Relaxed structures from a DFT study of CH3C(C)CH3 adsorbed on Mo(110)

They can include metastable forms and reference structures, such as a clean host or a free molecule. Learned potentials proposed many of the starting structures, and made any amorphous part.

A slab (C4H6Mo64), relaxed in rev-vdW-DF2 with the first 32 atoms held:
74
Lattice="10.9074 0 0 -3.6358 10.2836 0 0 0 25" pbc="T T F"
Mo 0 0 6
Mo 2.727 0 6
Mo 5.454 0 6
Mo 8.181 0 6
Mo -0.909 2.571 6
Mo 1.818 2.571 6
Mo 4.545 2.571 6
Mo 7.272 2.571 6
Mo -1.818 5.142 6
Mo 0.909 5.142 6
Mo 3.636 5.142 6
Mo 6.363 5.142 6
Mo -2.727 7.713 6
Mo 0 7.713 6
Mo 2.727 7.713 6
Mo 5.454 7.713 6
Mo 0.909 1.285 8.226
Mo 3.636 1.285 8.226
Mo 6.363 1.285 8.226
Mo 9.089 1.285 8.226
Mo 0 3.856 8.226
Mo 2.727 3.856 8.226
Mo 5.454 3.856 8.226
Mo 8.181 3.856 8.226
Mo -0.909 6.427 8.226
Mo 1.818 6.427 8.226
Mo 4.545 6.427 8.226
Mo 7.272 6.427 8.226
Mo -1.818 8.998 8.226
Mo 0.909 8.998 8.226
Mo 3.636 8.998 8.226
Mo 6.363 8.998 8.226
Mo 5.476 0.023 10.429
Mo 9.073 5.11 10.428
Mo -0.907 2.568 10.462
Mo 1.817 2.568 10.46
Mo 4.542 2.573 10.466
Mo 7.27 2.567 10.465
Mo 0.896 5.147 10.479
Mo 3.625 5.146 10.461
Mo 6.357 5.14 10.465
Mo -0.01 7.71 10.458
Mo 2.72 7.72 10.472
Mo 5.451 7.711 10.457
Mo 8.18 7.699 10.475
Mo -3.632 10.276 10.463
Mo -0.898 10.273 10.472
Mo 4.549 10.28 10.461
Mo 0.918 1.268 12.603
Mo 3.638 1.281 12.588
Mo 6.369 1.279 12.588
Mo 9.099 1.288 12.601
Mo 0.001 3.866 12.607
Mo 2.711 3.857 12.605
Mo 5.458 3.853 12.592
Mo 8.197 3.865 12.593
Mo 1.878 6.385 12.643
Mo 4.53 6.434 12.605
Mo 7.261 6.426 12.592
Mo 0.926 8.998 12.646
Mo 3.643 8.997 12.605
Mo 6.347 8.997 12.606
Mo -0.914 6.42 12.652
Mo -1.851 9.006 12.668
C -0.432 7.955 13.981
H 1.58 6.434 14.968
C 0.468 8.336 14.988
H -0.466 10.259 15.404
C 1.399 7.323 15.616
H 2.37 7.761 15.89
C 0.217 9.537 15.874
H 1.156 10.051 16.134
H 0.941 6.908 16.535
H -0.244 9.2 16.823

A slab (C4H6Mo64), relaxed in rev-vdW-DF2 with the first 32 atoms held:
74
Lattice="10.9074 0 0 -3.6358 10.2836 0 0 0 25" pbc="T T F"
Mo 0 0 6
Mo 2.727 0 6
Mo 5.454 0 6
Mo 8.181 0 6
Mo -0.909 2.571 6
Mo 1.818 2.571 6
Mo 4.545 2.571 6
Mo 7.272 2.571 6
Mo -1.818 5.142 6
Mo 0.909 5.142 6
Mo 3.636 5.142 6
Mo 6.363 5.142 6
Mo -2.727 7.713 6
Mo 0 7.713 6
Mo 2.727 7.713 6
Mo 5.454 7.713 6
Mo 0.909 1.285 8.226
Mo 3.636 1.285 8.226
Mo 6.363 1.285 8.226
Mo 9.089 1.285 8.226
Mo 0 3.856 8.226
Mo 2.727 3.856 8.226
Mo 5.454 3.856 8.226
Mo 8.181 3.856 8.226
Mo -0.909 6.427 8.226
Mo 1.818 6.427 8.226
Mo 4.545 6.427 8.226
Mo 7.272 6.427 8.226
Mo -1.818 8.998 8.226
Mo 0.909 8.998 8.226
Mo 3.636 8.998 8.226
Mo 6.363 8.998 8.226
Mo 1.793 2.545 10.428
Mo 5.468 7.741 10.429
Mo 8.175 0.003 10.461
Mo 4.532 2.566 10.474
Mo 7.263 2.572 10.463
Mo 9.995 2.572 10.462
Mo 0.918 5.131 10.479
Mo 3.637 5.132 10.459
Mo 6.348 5.149 10.472
Mo 9.087 5.141 10.46
Mo -2.724 7.711 10.466
Mo 0.007 7.704 10.461
Mo 2.736 7.708 10.472
Mo -0.909 10.277 10.465
Mo 1.817 10.28 10.457
Mo 7.268 10.281 10.465
Mo 0.911 1.303 12.593
Mo 3.639 1.274 12.592
Mo 6.367 1.27 12.605
Mo 9.089 1.295 12.601
Mo 0.008 3.861 12.607
Mo 8.161 3.859 12.603
Mo -0.904 6.413 12.605
Mo 4.538 6.442 12.647
Mo 7.267 6.428 12.588
Mo 1.757 6.471 12.643
Mo -1.823 9.001 12.592
Mo 0.92 8.987 12.605
Mo 3.632 9.004 12.605
Mo 6.354 9.002 12.588
Mo 2.722 3.849 12.651
Mo 5.473 3.827 12.668
C 4.009 4.813 13.98
C 4.065 5.787 14.988
H 1.899 6.195 14.964
H 6.188 5.549 15.409
C 2.797 6.326 15.613
C 5.279 5.954 15.877
H 2.882 7.389 15.881
H 5.451 7.011 16.133
H 2.559 5.76 16.535
H 5.113 5.41 16.827

A slab (C4H6Mo64), relaxed in rev-vdW-DF2 with the first 32 atoms held:
74
Lattice="10.9074 0 0 -3.6358 10.2836 0 0 0 25" pbc="T T F"
Mo 0 0 6
Mo 2.727 0 6
Mo 5.454 0 6
Mo 8.181 0 6
Mo -0.909 2.571 6
Mo 1.818 2.571 6
Mo 4.545 2.571 6
Mo 7.272 2.571 6
Mo -1.818 5.142 6
Mo 0.909 5.142 6
Mo 3.636 5.142 6
Mo 6.363 5.142 6
Mo -2.727 7.713 6
Mo 0 7.713 6
Mo 2.727 7.713 6
Mo 5.454 7.713 6
Mo 0.909 1.285 8.226
Mo 3.636 1.285 8.226
Mo 6.363 1.285 8.226
Mo 9.089 1.285 8.226
Mo 0 3.856 8.226
Mo 2.727 3.856 8.226
Mo 5.454 3.856 8.226
Mo 8.181 3.856 8.226
Mo -0.909 6.427 8.226
Mo 1.818 6.427 8.226
Mo 4.545 6.427 8.226
Mo 7.272 6.427 8.226
Mo -1.818 8.998 8.226
Mo 0.909 8.998 8.226
Mo 3.636 8.998 8.226
Mo 6.363 8.998 8.226
Mo 7.268 2.541 10.425
Mo 0.027 7.726 10.425
Mo 2.725 0.003 10.468
Mo 10.905 -0.001 10.458
Mo 1.809 2.577 10.468
Mo 4.542 2.571 10.468
Mo 9.992 2.574 10.472
Mo 0.904 5.147 10.472
Mo 3.635 5.144 10.458
Mo 6.364 5.13 10.477
Mo 9.085 5.145 10.473
Mo -2.715 7.714 10.477
Mo 2.732 7.711 10.457
Mo 5.455 7.711 10.463
Mo 1.82 10.282 10.463
Mo 4.548 10.279 10.457
Mo 0.896 1.302 12.602
Mo 3.652 1.273 12.601
Mo 6.38 1.299 12.587
Mo 9.098 1.281 12.609
Mo 0.036 3.83 12.649
Mo 8.187 3.837 12.625
Mo 2.706 3.862 12.602
Mo 5.451 3.86 12.591
Mo -0.892 6.428 12.628
Mo 1.824 6.42 12.609
Mo 4.534 6.424 12.614
Mo -1.823 8.999 12.592
Mo 0.901 8.977 12.587
Mo 3.635 8.999 12.596
Mo 6.361 9.008 12.613
Mo 7.203 6.472 12.679
C 8.679 5.434 13.952
C 7.971 5.913 15.061
H 6.682 4.166 15.251
H -1.781 7.749 15.274
C 7.005 5.043 15.833
C -2.481 7.122 15.847
H 6.115 5.609 16.149
H 7.572 7.74 16.166
H 7.499 4.675 16.752
H -1.962 6.787 16.765

A slab (C4H6Mo64), relaxed in rev-vdW-DF2 with the first 32 atoms held:
74
Lattice="10.9074 0 0 -3.6358 10.2836 0 0 0 25" pbc="T T F"
Mo 0 0 6
Mo 2.727 0 6
Mo 5.454 0 6
Mo 8.181 0 6
Mo -0.909 2.571 6
Mo 1.818 2.571 6
Mo 4.545 2.571 6
Mo 7.272 2.571 6
Mo -1.818 5.142 6
Mo 0.909 5.142 6
Mo 3.636 5.142 6
Mo 6.363 5.142 6
Mo -2.727 7.713 6
Mo 0 7.713 6
Mo 2.727 7.713 6
Mo 5.454 7.713 6
Mo 0.909 1.285 8.226
Mo 3.636 1.285 8.226
Mo 6.363 1.285 8.226
Mo 9.089 1.285 8.226
Mo 0 3.856 8.226
Mo 2.727 3.856 8.226
Mo 5.454 3.856 8.226
Mo 8.181 3.856 8.226
Mo -0.909 6.427 8.226
Mo 1.818 6.427 8.226
Mo 4.545 6.427 8.226
Mo 7.272 6.427 8.226
Mo -1.818 8.998 8.226
Mo 0.909 8.998 8.226
Mo 3.636 8.998 8.226
Mo 6.363 8.998 8.226
Mo 3.658 5.165 10.429
Mo 7.255 10.251 10.428
Mo 2.714 0.006 10.479
Mo 5.443 0.004 10.461
Mo 1.808 2.568 10.459
Mo 4.538 2.579 10.472
Mo 7.269 2.569 10.457
Mo 9.998 2.557 10.475
Mo -1.814 5.135 10.463
Mo 0.92 5.131 10.472
Mo 6.367 5.138 10.461
Mo -2.725 7.71 10.462
Mo -0.001 7.71 10.46
Mo 2.724 7.714 10.466
Mo 5.452 7.708 10.465
Mo 4.539 10.282 10.465
Mo 3.697 1.243 12.643
Mo 6.348 1.292 12.605
Mo 9.078 1.284 12.592
Mo 2.744 3.856 12.647
Mo 5.461 3.855 12.605
Mo 8.165 3.855 12.606
Mo -0.9 6.409 12.603
Mo 1.821 6.423 12.588
Mo 4.551 6.42 12.588
Mo 7.281 6.43 12.601
Mo -1.817 9.008 12.607
Mo 0.894 8.998 12.605
Mo 3.64 8.995 12.592
Mo 6.379 9.006 12.593
Mo 0.903 1.278 12.651
Mo -0.033 3.865 12.669
C 1.385 2.813 13.98
H 3.392 1.284 14.96
C 2.286 3.189 14.987
H 1.355 5.112 15.411
C 3.216 2.172 15.611
H 4.19 2.606 15.882
C 2.039 4.389 15.877
H 2.979 4.903 16.133
H 2.76 1.757 16.53
H 1.582 4.051 16.828

A slab (C4H6Mo64), relaxed in rev-vdW-DF2 with the first 32 atoms held:
74
Lattice="10.9074 0 0 -3.6358 10.2836 0 0 0 25" pbc="T T F"
Mo 0 0 6
Mo 2.727 0 6
Mo 5.454 0 6
Mo 8.181 0 6
Mo -0.909 2.571 6
Mo 1.818 2.571 6
Mo 4.545 2.571 6
Mo 7.272 2.571 6
Mo -1.818 5.142 6
Mo 0.909 5.142 6
Mo 3.636 5.142 6
Mo 6.363 5.142 6
Mo -2.727 7.713 6
Mo 0 7.713 6
Mo 2.727 7.713 6
Mo 5.454 7.713 6
Mo 0.909 1.285 8.226
Mo 3.636 1.285 8.226
Mo 6.363 1.285 8.226
Mo 9.089 1.285 8.226
Mo 0 3.856 8.226
Mo 2.727 3.856 8.226
Mo 5.454 3.856 8.226
Mo 8.181 3.856 8.226
Mo -0.909 6.427 8.226
Mo 1.818 6.427 8.226
Mo 4.545 6.427 8.226
Mo 7.272 6.427 8.226
Mo -1.818 8.998 8.226
Mo 0.909 8.998 8.226
Mo 3.636 8.998 8.226
Mo 6.363 8.998 8.226
Mo 7.258 2.542 10.429
Mo 0.025 7.739 10.428
Mo 0.001 0.003 10.457
Mo 2.727 0.006 10.465
Mo 5.457 0.003 10.465
Mo 1.811 2.579 10.461
Mo 4.542 2.573 10.466
Mo 9.989 2.575 10.472
Mo 3.638 5.143 10.46
Mo 6.377 5.135 10.472
Mo -1.819 5.152 10.459
Mo 0.899 5.152 10.479
Mo -2.714 7.718 10.475
Mo 2.73 7.712 10.462
Mo 5.462 7.711 10.463
Mo 4.55 10.281 10.461
Mo 0.898 1.296 12.605
Mo 3.641 1.282 12.592
Mo 6.372 1.282 12.588
Mo 9.093 1.279 12.605
Mo 0.062 3.812 12.643
Mo 8.188 3.842 12.647
Mo 2.722 3.871 12.605
Mo 5.459 3.856 12.588
Mo 1.809 6.423 12.607
Mo 4.565 6.425 12.603
Mo -1.821 9.009 12.592
Mo 0.907 8.98 12.593
Mo 3.637 8.988 12.601
Mo 6.359 9.014 12.606
Mo -0.905 6.434 12.652
Mo 7.252 6.456 12.669
C 8.713 5.472 13.981
H -0.078 4.093 14.954
C 8.662 4.492 14.984
H 6.54 4.731 15.416
C -0.975 3.955 15.605
H 9.853 2.891 15.872
C 7.449 4.315 15.874
H 7.275 3.254 16.112
H -0.734 4.521 16.526
H 7.62 4.841 16.834
